Relaxed structures from a DFT study of interstitial H near the interface of SiO2 on Si(111)

They can include metastable forms and reference structures, such as a clean host or a free molecule. Learned potentials proposed many of the starting structures, and made any amorphous part.

A periodic cell (H7O85Si182, charge -1), relaxed in r2SCAN:
274
Lattice="11.5491 0 0 0 13.3358 0 -0.2515 0.7446 30.4363" pbc="T T T"
Si 11.423 0.304 0.545
Si 7.598 0.223 0.631
Si 9.491 3.679 0.559
Si 3.767 0.426 0.749
Si 1.949 3.505 0.732
Si 0.025 6.934 0.719
Si 3.742 6.97 0.721
Si 1.854 10.296 0.7
Si 9.6 10.283 0.676
Si 5.614 10.364 0.722
Si 5.656 3.618 0.808
Si 7.616 6.88 0.823
Si 11.436 2.527 1.348
Si 7.597 9.19 1.344
Si 7.625 2.482 1.396
Si 9.548 12.509 1.431
Si 1.826 12.554 1.368
Si 1.888 5.758 1.485
Si 5.652 5.843 1.547
Si 9.604 5.846 1.489
Si 3.75 9.181 1.523
Si 11.499 9.162 1.494
Si 5.659 12.563 1.504
Si 3.799 2.525 1.747
Si 11.463 2.505 3.748
Si 7.62 9.174 3.743
Si 7.635 2.487 3.781
Si 1.868 5.797 3.845
Si 9.583 5.826 3.838
Si 11.481 9.158 3.84
Si 1.839 12.519 3.757
Si 9.552 12.505 3.792
Si 5.681 5.84 3.884
Si 3.771 9.17 3.863
Si 5.685 12.524 3.852
Si 3.786 2.502 4.033
Si 1.81 1.376 4.624
Si 9.557 1.389 4.585
Si 7.635 4.715 4.588
Si 11.485 4.698 4.622
Si 1.85 8.032 4.617
Si 5.712 8.074 4.619
Si 9.534 8.061 4.595
Si 3.749 11.407 4.612
Si 7.623 11.386 4.576
Si 11.476 11.396 4.586
Si 5.736 1.385 4.678
Si 3.777 4.736 4.712
Si 7.635 11.375 6.942
Si 11.474 11.385 6.949
Si 1.829 1.361 6.986
Si 5.728 1.372 7.019
Si 9.559 1.381 6.95
Si 3.783 4.72 7.039
Si 7.639 4.717 6.952
Si 11.487 4.702 6.975
Si 1.856 8.036 6.967
Si 9.546 8.05 6.965
Si 5.716 8.06 6.976
Si 3.766 11.39 6.976
Si 9.553 3.6 7.747
Si 11.477 6.933 7.749
Si 1.837 10.261 7.744
Si 3.775 0.272 7.78
Si 7.651 0.25 7.759
Si 11.455 0.254 7.78
Si 1.849 3.584 7.769
Si 5.726 3.605 7.768
Si 3.786 6.947 7.77
Si 7.627 6.935 7.771
Si 5.706 10.283 7.751
Si 9.553 10.272 7.755
Si 1.857 3.574 10.114
Si 5.737 3.596 10.114
Si 9.558 3.599 10.099
Si -0.056 6.929 10.11
Si 3.79 6.927 10.114
Si 7.63 6.932 10.141
Si 1.835 10.246 10.099
Si 5.716 10.272 10.111
Si 9.558 10.267 10.124
Si 7.65 13.58 10.111
Si 11.455 13.58 10.14
Si 3.784 0.264 10.15
Si -0.086 2.478 10.893
Si 3.806 2.51 10.899
Si 7.653 2.462 10.892
Si 1.869 5.793 10.884
Si 5.698 5.806 10.923
Si 9.57 5.824 10.89
Si -0.087 9.14 10.934
Si 3.777 9.155 10.86
Si 7.637 9.164 10.922
Si 1.84 12.46 10.887
Si 5.725 12.487 10.919
Si 9.536 12.472 10.972
Si -0.078 2.472 13.24
Si 7.671 2.451 13.243
Si 1.886 5.769 13.237
Si 9.592 5.822 13.24
Si 3.774 9.142 13.195
Si 1.837 12.437 13.234
Si 3.826 2.53 13.252
Si 5.693 5.789 13.286
Si -0.095 9.122 13.311
Si 7.645 9.161 13.291
Si 5.739 12.483 13.283
Si 9.518 12.469 13.353
Si 1.891 1.361 13.862
Si 7.672 4.686 13.944
Si 5.727 1.389 14.039
Si -0.046 4.687 14.037
Si 1.872 7.986 13.97
Si 5.696 8.04 13.964
Si 3.797 11.357 13.977
Si 9.576 1.371 14.135
Si 9.519 8.004 14.14
Si -0.105 11.353 14.098
Si 3.773 4.716 14.204
Si 7.601 11.344 14.218
Si 1.926 1.335 16.148
Si 7.699 4.649 16.257
Si 1.883 7.973 16.295
Si 5.686 8.043 16.286
Si 3.775 11.345 16.305
Si 5.72 1.397 16.39
Si -0.011 4.7 16.392
Si 9.605 1.392 16.532
Si 9.486 7.934 16.54
Si 11.39 11.338 16.47
Si 3.768 4.731 16.666
Si 7.557 11.319 16.658
Si 1.826 10.206 16.931
Si 3.795 13.564 17.035
Si 0.069 13.605 17.093
Si 1.813 3.432 17.196
Si 5.804 3.635 17.169
Si 7.447 6.787 17.155
Si -0.023 6.921 17.18
Si 7.611 13.634 17.223
Si 9.621 3.667 17.254
Si 3.833 7.066 17.33
Si 5.545 10.154 17.307
Si 9.501 10.138 17.361
O 1.993 9.973 18.525
H 3.739 13.557 18.516
O 6.888 6.481 18.701
O 0.525 13.776 18.673
O 7.431 0.525 18.847
O 1.52 2.963 18.768
O 6.168 3.871 18.77
O 9.737 3.903 18.89
O 4.046 7.502 18.935
O 5.195 9.878 18.916
O 9.573 9.895 19.004
Si 0.195 6.833 19.524
Si 1.189 1.6 19.597
Si 6.566 5.184 19.65
H 1.242 5.859 19.906
Si 4.482 8.768 19.905
O 10.282 6.269 20.043
Si 1.645 9.573 20.031
O 0.615 8.307 20.12
O 8.031 11.655 20.08
Si 9.534 4.824 20.226
Si 8.03 13.259 20.213
O 2.527 1.036 20.298
Si 8.93 10.356 20.426
O 9.524 13.807 20.425
O 7.939 4.941 20.456
O 3.115 9.25 20.648
O 0.971 10.908 20.617
O 5.308 5.39 20.651
O 0.126 1.877 20.771
O 5.513 8.493 21.143
O 7.963 9.25 21.087
Si 10.637 0.88 21.521
O 10.114 4.141 21.541
O 10.071 10.677 21.505
O 7.155 13.695 21.46
O 4.736 1.307 21.581
Si 3.137 1.381 21.755
Si -0.012 11.273 21.846
O -0.174 12.872 22.016
Si 6.68 9.171 22.076
O 2.716 2.889 22.173
Si 5.194 5.5 22.267
Si 5.995 0.815 22.45
O 6.24 10.623 22.637
O 10.031 1.79 22.717
O 6.632 6.102 22.672
O 3.937 6.409 22.747
O 1.348 6.776 22.735
Si 10.439 3.359 22.91
O 2.577 13.708 22.891
O 5.149 4.071 23.016
H 0.785 7.461 23.108
O 0.668 10.515 23.076
O 0.436 3.49 23.23
O 6.589 1.967 23.396
O 5.516 12.954 23.386
O 7.075 8.413 23.469
Si 1.983 3.332 23.558
Si 2.585 6.279 23.661
Si 7.005 6.895 24.016
Si 5.97 11.529 23.954
Si 5.992 3.261 24.128
O 2.52 4.734 24.088
O 9.709 4.055 24.152
Si 2.177 0.614 24.473
O 8.4 6.338 24.64
O 2.248 2.22 24.691
Si 0.71 10.448 24.699
O 7.224 4.052 24.777
O 0.739 13.383 24.789
O 4.741 10.994 24.857
O 7.284 11.712 24.893
Si 8.63 4.774 25.076
O 5.774 6.625 25.057
O 2.515 7.047 25.091
O 0.681 8.858 25.063
O 2.184 10.879 25.212
H 9.744 13.135 25.224
O 5.003 2.893 25.35
O 11.049 11.247 25.285
O 3.324 13.236 25.376
Si 3.491 11.657 25.672
Si 11.065 12.924 25.864
Si 1.54 7.919 26.046
Si 7.556 12.024 26.461
O 10.887 1.17 26.634
O 9.044 4.682 26.634
Si 5.749 6.299 26.65
O 7.508 13.6 26.819
Si 5.098 3.294 26.914
O 5.837 4.736 27.029
O 0.404 7.164 26.958
O 8.942 11.365 26.958
O 7.065 7.074 27.139
O 2.51 8.632 27.143
H 0.058 12.399 27.168
O 4.403 6.825 27.336
O 6.393 11.31 27.312
O 3.779 11.492 27.261
O 3.648 3.392 27.586
O 5.92 2.169 27.714
O 10.679 9.413 27.756
Si -0.081 1.825 27.939
O 1.535 1.909 27.934
O 8.487 2.466 27.892
Si 7.309 1.391 27.952
O 10.922 3.37 28.045
Si 9.375 3.802 27.955
Si 10.951 7.827 28.044
Si 3.773 8.134 28.02
Si 5.048 10.874 28.038
O 9.512 7.084 28.052
O 4.922 9.262 28.064
Si 9.359 10.306 28.084
Si 8.013 7.655 28.274
O 8.12 9.264 28.26
Si 2.689 2.718 28.684
O 11.052 1.062 29.347
O 7.281 0.739 29.437
O 9.045 4.571 29.357
O 0.018 7.657 29.528
O 3.333 7.754 29.523
O 9.536 11.098 29.481
O 3.513 1.642 29.6
O 2.054 3.927 29.585
H 1.615 10.953 29.647
O 5.096 11.386 29.562
O 7.318 7.241 29.66
H 5.249 4.369 29.764

A periodic cell (H7O85Si182, charge -1), relaxed in r2SCAN:
274
Lattice="11.5491 0 0 0 13.3358 0 -0.2515 0.7446 30.4363" pbc="T T T"
Si 9.58 3.624 0.548
Si 7.632 0.194 0.633
Si 9.621 10.258 0.633
Si 11.462 0.281 0.688
Si 1.99 3.445 0.723
Si 0.096 6.9 0.665
Si 1.906 10.271 0.714
Si 3.814 0.381 0.773
Si 5.705 3.599 0.807
Si 7.669 6.854 0.818
Si 3.827 6.958 0.758
Si 5.649 10.334 0.754
Si 7.678 2.46 1.374
Si 11.491 2.506 1.434
Si 1.951 5.721 1.449
Si 9.668 5.814 1.447
Si 11.531 9.133 1.445
Si 7.637 9.161 1.351
Si 1.878 12.517 1.422
Si 5.706 12.531 1.534
Si 9.565 12.465 1.46
Si 5.717 5.814 1.577
Si 3.789 9.16 1.57
Si 3.852 2.495 1.74
Si 7.649 9.154 3.75
Si 7.67 2.47 3.77
Si 11.495 2.493 3.81
Si 1.901 5.775 3.821
Si 9.62 5.806 3.81
Si 11.502 9.136 3.807
Si 1.87 12.496 3.799
Si 9.567 12.474 3.816
Si 5.72 5.818 3.906
Si 3.794 9.154 3.898
Si 5.714 12.509 3.877
Si 3.815 2.487 4.031
Si 9.576 1.364 4.598
Si -0.032 4.697 4.632
Si 7.676 4.696 4.587
Si 1.865 8.01 4.609
Si 9.564 8.039 4.586
Si 5.74 8.055 4.632
Si 3.78 11.39 4.644
Si 7.642 11.36 4.602
Si 11.497 11.366 4.592
Si 1.846 1.361 4.651
Si 5.766 1.376 4.68
Si 3.803 4.721 4.713
Si 1.847 1.355 7.01
Si 5.743 1.365 7.022
Si 9.567 1.362 6.963
Si -0.046 4.7 6.984
Si 3.796 4.71 7.043
Si 7.662 4.703 6.952
Si 1.864 8.02 6.963
Si 5.731 8.047 6.987
Si 9.564 8.035 6.961
Si 3.782 11.379 7
Si 7.646 11.357 6.965
Si 11.487 11.364 6.955
Si 9.57 3.586 7.748
Si 7.656 0.236 7.773
Si 11.469 0.238 7.782
Si 3.791 0.264 7.792
Si 1.862 3.584 7.786
Si 5.742 3.598 7.767
Si -0.06 6.925 7.762
Si 3.795 6.939 7.775
Si 7.644 6.922 7.771
Si 1.849 10.244 7.75
Si 5.715 10.267 7.773
Si 9.567 10.254 7.766
Si 1.857 3.585 10.135
Si 5.74 3.592 10.112
Si 9.561 3.588 10.098
Si -0.054 6.926 10.121
Si 3.789 6.926 10.123
Si 7.634 6.926 10.139
Si 1.837 10.236 10.105
Si 5.711 10.263 10.13
Si 9.563 10.258 10.135
Si 7.639 13.57 10.125
Si 11.457 13.572 10.144
Si 3.783 0.26 10.158
Si -0.085 2.471 10.895
Si 3.805 2.509 10.897
Si 7.653 2.457 10.892
Si 1.869 5.808 10.917
Si 5.699 5.802 10.92
Si 9.57 5.813 10.884
Si -0.082 9.133 10.95
Si 3.771 9.149 10.885
Si 7.637 9.157 10.925
Si 1.841 12.45 10.892
Si 5.711 12.476 10.939
Si 9.531 12.468 10.971
Si 7.66 2.45 13.242
Si -0.088 2.471 13.241
Si 3.812 2.533 13.245
Si 9.58 5.813 13.228
Si 3.759 9.145 13.226
Si 1.823 12.431 13.24
Si 1.875 5.805 13.279
Si 5.685 5.788 13.281
Si -0.101 9.122 13.327
Si 7.634 9.163 13.29
Si 5.7 12.476 13.304
Si 9.496 12.475 13.348
Si 1.88 1.358 13.855
Si 7.66 4.684 13.942
Si 5.71 1.392 14.028
Si -0.058 4.691 14.031
Si 5.69 8.037 13.963
Si 3.761 11.349 14.038
Si 9.563 1.374 14.138
Si 1.862 8.024 14.063
Si 9.507 7.993 14.12
Si 11.418 11.357 14.086
Si 3.762 4.719 14.196
Si 7.577 11.351 14.21
Si 1.905 1.33 16.139
Si 7.679 4.644 16.255
Si 5.675 8.036 16.281
Si 5.69 1.404 16.371
Si -0.034 4.705 16.379
Si 1.868 8.026 16.418
Si 3.719 11.334 16.385
Si 11.341 11.341 16.447
Si 9.582 1.395 16.538
Si 9.462 7.918 16.505
Si 3.75 4.724 16.644
Si 7.517 11.339 16.639
Si 3.776 13.574 17.047
Si 1.743 10.265 17.104
Si 0.044 13.602 17.084
Si 1.789 3.436 17.167
Si 5.779 3.632 17.158
Si 7.432 6.777 17.159
Si -0.054 6.919 17.181
Si 7.572 13.657 17.222
Si 9.603 3.67 17.251
Si 3.836 7.042 17.329
Si 5.531 10.145 17.304
Si 9.439 10.123 17.297
H 3.732 13.616 18.527
O 1.484 2.98 18.737
O 6.899 6.461 18.711
O 1.637 10.304 18.733
O 0.53 13.766 18.658
O 7.352 0.593 18.838
O 6.125 3.866 18.762
O 9.726 3.908 18.885
O 4.117 7.428 18.931
O 5.213 9.835 18.912
O 9.427 9.81 18.926
Si 0.13 6.833 19.519
Si 1.163 1.619 19.571
Si 6.543 5.164 19.652
H 1.166 5.849 19.914
Si 4.506 8.713 19.889
O 7.929 11.668 19.913
O 10.207 6.29 20.03
O 0.557 8.3 20.113
Si 9.503 4.826 20.22
Si 1.58 9.572 20.167
Si 7.952 13.259 20.176
O 2.507 1.094 20.283
Si 8.815 10.378 20.316
O 9.45 13.801 20.391
O 7.909 4.888 20.462
O 3.101 9.176 20.536
O 0.061 1.904 20.705
O 5.297 5.37 20.668
O 7.894 9.327 21.107
O 5.492 8.479 21.167
O 1.073 10.668 21.217
O 10.008 10.801 21.273
Si 10.583 0.898 21.457
O 10.122 4.185 21.539
O 7.105 13.587 21.477
O 4.74 1.311 21.567
Si 3.144 1.452 21.725
O 11.355 12.91 21.944
Si 11.355 11.293 21.988
O 2.751 2.981 22.115
Si 6.628 9.195 22.114
Si 5.202 5.502 22.283
Si 5.966 0.777 22.465
O 1.411 6.932 22.645
O 9.977 1.806 22.658
O 6.653 6.089 22.666
O 6.132 10.607 22.712
O 3.965 6.446 22.751
Si 10.442 3.356 22.878
O 2.578 13.801 22.866
H 0.757 7.52 23.032
O 5.141 4.089 23.064
O 0.445 3.433 23.181
O 6.599 1.962 23.352
Si 2.004 3.4 23.504
O 7.092 8.403 23.469
O 11.325 10.733 23.48
O 5.464 12.965 23.452
Si 2.586 6.382 23.624
O 2.433 4.84 24.036
Si 7.031 6.885 24.008
Si 5.833 11.51 24.042
Si 6.011 3.237 24.126
O 9.742 4.027 24.153
O 2.219 11.281 24.335
Si 2.167 0.714 24.432
O 2.346 2.324 24.646
O 8.429 6.315 24.622
O 0.574 13.81 24.604
O 7.25 4.022 24.779
Si 0.796 10.7 24.753
O 4.63 10.981 24.944
H 9.754 13.114 24.904
O 2.492 7.164 25.044
O 7.185 11.662 24.957
Si 8.653 4.754 25.064
O 5.809 6.604 25.056
O 0.823 9.144 25.208
O 5.044 2.827 25.35
O 3.08 13.289 25.495
Si 11.05 13.097 25.583
Si 3.293 11.649 25.729
O 0.055 11.604 25.893
Si 1.551 8.003 26.062
H 2.412 10.781 26.543
Si 7.579 11.97 26.494
O 9.081 4.645 26.622
Si 5.775 6.274 26.647
O 0.342 7.196 26.827
O 9.037 11.319 26.837
O 7.565 13.563 26.809
Si 5.091 3.236 26.91
O 5.773 4.706 27.022
O 10.92 13.928 26.967
O 7.139 6.962 27.137
O 4.147 11.971 27.226
O 4.48 6.898 27.335
O 2.458 8.529 27.285
O 3.63 3.29 27.573
O 6.623 11.256 27.552
O 5.936 2.137 27.725
O 10.948 3.138 27.782
O 10.706 9.401 27.778
Si 7.313 1.34 27.948
O 1.561 1.732 27.938
O 8.495 2.414 27.862
Si 9.439 3.705 27.89
O 4.842 9.426 27.936
Si -0.04 1.632 28.027
Si 10.98 7.81 28.018
Si 3.835 8.191 28.036
Si 9.367 10.287 28.034
Si 5.111 11.029 28.039
O 9.558 7.04 28.095
O 8.159 9.21 28.185
Si 8.054 7.608 28.262
Si 2.698 2.597 28.679
O 9.269 4.449 29.329
O 9.492 11.106 29.428
O 7.307 14.04 29.439
O 11.072 1.087 29.491
O 0.116 7.61 29.473
O 3.544 1.566 29.616
O 2.006 3.785 29.572
O 3.531 7.797 29.567
O 5.091 11.37 29.623
O 7.334 7.237 29.651
H 1.704 10.964 29.659
H 5.281 4.37 29.763

A periodic cell (H7O85Si182, charge +1), relaxed in r2SCAN:
274
Lattice="11.5491 0 0 0 13.3358 0 -0.2515 0.7446 30.4363" pbc="T T T"
Si 9.534 3.638 0.536
Si 7.605 0.219 0.62
Si 9.558 10.292 0.646
Si 11.4 0.304 0.667
Si 1.949 3.449 0.712
Si 0.029 6.88 0.713
Si 3.74 6.915 0.714
Si 5.61 10.364 0.664
Si 3.804 0.411 0.758
Si 5.667 3.61 0.787
Si 7.608 6.859 0.821
Si 1.835 10.3 1.157
Si 7.578 9.171 1.327
Si 7.639 2.477 1.373
Si 11.448 2.524 1.422
Si 1.838 12.601 1.434
Si 1.89 5.71 1.478
Si 9.598 5.815 1.472
Si 3.798 9.131 1.527
Si 11.423 9.112 1.492
Si 5.678 12.539 1.498
Si 9.524 12.488 1.471
Si 5.655 5.823 1.565
Si 3.816 2.518 1.736
Si 7.611 9.171 3.735
Si 7.64 2.479 3.767
Si 11.463 2.502 3.803
Si 1.869 5.772 3.842
Si 9.581 5.806 3.828
Si 1.841 12.502 3.839
Si 9.536 12.493 3.825
Si 5.679 5.822 3.898
Si 3.768 9.16 3.898
Si 11.475 9.15 3.87
Si 5.691 12.511 3.852
Si 3.792 2.495 4.027
Si 9.547 1.381 4.605
Si 7.636 4.701 4.592
Si 11.482 4.701 4.644
Si 1.846 8.009 4.617
Si 9.516 8.041 4.59
Si 5.72 8.055 4.628
Si 3.766 11.396 4.639
Si 7.614 11.369 4.601
Si 11.46 11.386 4.616
Si 1.819 1.387 4.655
Si 5.741 1.378 4.67
Si 3.775 4.724 4.724
Si 1.831 1.364 7.017
Si 5.727 1.37 7.015
Si 9.55 1.377 6.969
Si 7.638 4.711 6.955
Si 11.482 4.707 6.993
Si 1.852 8.031 6.974
Si 9.544 8.049 6.968
Si 5.709 8.06 6.988
Si 3.769 11.386 7.002
Si 7.627 11.369 6.966
Si 11.469 11.38 6.977
Si 3.78 4.717 7.051
Si 7.64 0.247 7.774
Si 3.779 0.273 7.79
Si 11.452 0.255 7.791
Si 1.846 3.595 7.791
Si 5.725 3.601 7.768
Si 9.549 3.599 7.755
Si 3.781 6.946 7.78
Si 7.624 6.93 7.769
Si 11.472 6.935 7.76
Si 1.836 10.255 7.753
Si 5.702 10.278 7.776
Si 9.548 10.266 7.77
Si 1.852 3.596 10.139
Si 5.734 3.601 10.113
Si 9.554 3.604 10.105
Si -0.06 6.939 10.122
Si 3.784 6.938 10.128
Si 7.627 6.939 10.139
Si 1.833 10.248 10.11
Si 5.706 10.275 10.135
Si 9.556 10.27 10.139
Si 7.634 13.582 10.127
Si 3.78 0.27 10.158
Si 11.452 0.251 10.15
Si -0.089 2.487 10.896
Si 3.802 2.519 10.896
Si 7.648 2.469 10.893
Si 1.864 5.821 10.917
Si 5.695 5.811 10.917
Si 9.565 5.83 10.888
Si 3.768 9.161 10.886
Si 7.633 9.167 10.925
Si 1.839 12.465 10.89
Si 5.709 12.488 10.941
Si -0.086 9.146 10.95
Si 9.528 12.481 10.97
Si -0.08 2.488 13.239
Si 3.819 2.545 13.244
Si 7.667 2.465 13.242
Si 9.585 5.835 13.236
Si 3.765 9.159 13.227
Si 1.833 12.447 13.237
Si 1.881 5.82 13.281
Si 5.692 5.801 13.279
Si -0.096 9.136 13.329
Si 7.641 9.172 13.289
Si 5.71 12.489 13.309
Si 9.506 12.489 13.346
Si 1.888 1.373 13.852
Si 7.667 4.699 13.941
Si 5.718 1.406 14.028
Si -0.053 4.706 14.03
Si 5.697 8.048 13.959
Si 3.769 11.363 14.035
Si 9.574 1.389 14.127
Si 1.869 8.039 14.061
Si 9.514 8.015 14.135
Si -0.117 11.375 14.078
Si 3.771 4.731 14.192
Si 7.592 11.358 14.204
Si 1.93 1.35 16.136
Si 7.698 4.663 16.255
Si 5.693 8.048 16.276
Si 5.716 1.416 16.37
Si -0.018 4.72 16.379
Si 1.884 8.042 16.417
Si 3.741 11.349 16.383
Si 11.377 11.367 16.436
Si 9.606 1.412 16.522
Si 9.479 7.949 16.53
Si 3.775 4.737 16.641
Si 7.551 11.337 16.631
Si 3.799 13.589 17.041
Si 1.768 10.28 17.108
Si 0.069 13.626 17.078
Si 1.814 3.458 17.159
Si 5.805 3.644 17.162
Si 9.619 3.684 17.247
Si 7.451 6.795 17.163
Si -0.038 6.935 17.177
Si 7.607 13.653 17.185
Si 3.853 7.054 17.318
Si 5.557 10.16 17.29
Si 9.496 10.162 17.317
H 3.754 13.625 18.521
O 0.542 0.461 18.659
O 1.519 3.007 18.736
O 6.92 6.474 18.717
O 1.652 10.319 18.741
O 7.417 0.554 18.809
O 6.156 3.874 18.768
O 9.736 3.917 18.887
O 4.134 7.443 18.922
O 5.239 9.855 18.902
O 9.57 9.929 18.963
Si 0.162 6.836 19.508
Si 1.194 1.645 19.557
Si 6.569 5.175 19.654
H 1.2 5.85 19.888
Si 4.533 8.729 19.867
O 10.243 6.296 20.042
O 7.987 11.672 20.042
O 0.594 8.298 20.122
Si 9.526 4.838 20.218
Si 1.611 9.571 20.165
Si 8.03 13.278 20.158
O 2.539 1.108 20.271
Si 8.908 10.384 20.367
O 9.539 13.799 20.354
O 7.932 4.908 20.478
O 3.137 9.193 20.541
O 0.124 1.928 20.729
O 5.308 5.381 20.661
O 5.531 8.492 21.144
O 7.987 9.252 21.053
O 1.114 10.659 21.242
Si 10.637 0.912 21.444
O 10.044 10.754 21.433
O 7.198 13.748 21.425
O 4.776 1.402 21.539
O 10.161 4.186 21.534
Si 3.178 1.479 21.699
Si 6.708 9.178 22.045
Si -0.124 11.313 22.025
O -0.142 12.925 21.952
O 2.728 2.975 22.141
Si 5.186 5.527 22.268
Si 6.035 0.883 22.395
O 1.378 6.814 22.582
O 6.302 10.655 22.58
O 10.011 1.8 22.656
O 6.634 6.117 22.664
O 3.934 6.458 22.74
Si 10.443 3.361 22.877
O 2.66 13.787 22.85
H 0.574 7.187 22.951
O 5.117 4.122 23.069
O 0.434 3.43 23.269
O 5.563 13.01 23.333
O 6.628 2.03 23.35
Si 2.002 3.4 23.533
O 7.089 8.434 23.456
Si 2.553 6.352 23.599
O -0.016 10.861 23.562
Si 6.035 11.58 23.874
Si 7.014 6.914 24
Si 6.002 3.285 24.124
O 9.699 4.04 24.128
O 2.46 4.822 24.085
Si 2.278 0.719 24.408
O 8.414 6.354 24.626
O 2.367 2.307 24.669
O 0.752 13.622 24.671
O 7.22 4.08 24.797
O 4.825 11.046 24.799
O 7.337 11.748 24.843
H 9.86 13.076 24.849
O 2.297 10.875 24.933
O 5.782 6.629 25.042
O 2.385 7.175 24.998
Si 0.712 10.595 24.963
Si 8.639 4.788 25.052
O 5.041 2.834 25.344
O 0.566 9.035 25.307
O 3.303 13.247 25.363
Si 3.544 11.66 25.567
Si 11.105 13.073 25.612
Si 1.478 7.952 26.08
O 0.024 11.57 26.058
Si 7.546 11.993 26.429
O 9.08 4.68 26.608
Si 5.728 6.266 26.623
O 7.535 13.563 26.809
Si 5.087 3.246 26.904
O 8.946 11.309 26.883
O 10.917 13.99 26.923
O 5.79 4.704 27.021
O 0.361 7.134 26.956
O 7.04 7.026 27.145
O 2.48 8.613 27.176
O 3.758 11.433 27.164
O 4.363 6.797 27.279
O 6.377 11.287 27.27
O 3.623 3.308 27.563
O 5.907 2.126 27.722
O 8.475 2.436 27.817
O 10.927 3.173 27.8
O 10.641 9.384 27.791
Si 7.303 1.359 27.937
O 1.548 1.761 27.907
Si 9.412 3.735 27.877
Si -0.054 1.671 28.016
Si 3.769 8.096 28.004
O 4.915 9.229 28.02
Si 5.024 10.838 27.98
O 9.476 7.06 28.083
Si 10.916 7.792 28.057
Si 9.312 10.28 28.068
O 8.074 9.244 28.242
Si 7.973 7.63 28.274
Si 2.678 2.628 28.665
H 1.759 11.267 28.91
H 1.125 10.869 28.965
O 9.219 4.468 29.318
O 9.485 11.115 29.444
O 7.317 14.053 29.424
O 11.067 1.08 29.465
O 0.023 7.63 29.523
O 3.366 7.719 29.516
O 5.035 11.362 29.505
O 3.502 1.569 29.595
O 1.98 3.808 29.557
H 5.245 4.376 29.743
O 7.277 7.221 29.66
